Relaxed crystal structures

Ti6ZnSn (Pm-3), relaxed in r2SCAN:
{"group": "Pm-3", "cell": {"a": 5.149}, "sites": [["Ti", "6f", 0.244, 0, 0.5], ["Zn", "1a", 0, 0, 0], ["Sn", "1b", 0.5, 0.5, 0.5]]}

Hf3TiN2 (C2/m), relaxed in r2SCAN:
{"group": "C2/m", "cell": {"a": 13.178, "b": 3.208, "c": 10.623, "beta": 127.95}, "sites": [["Hf", "4i", 0.6166, 0, 0.1823], ["Hf", "4i", 0.8636, 0, 0.5449], ["Hf", "4i", 0.3858, 0, 0.3084], ["Ti", "4i", 0.1391, 0, 0.9494], ["N", "2a", 0, 0, 0], ["N", "2c", 0, 0, 0.5], ["N", "4i", 0.2481, 0, 0.3623]]}
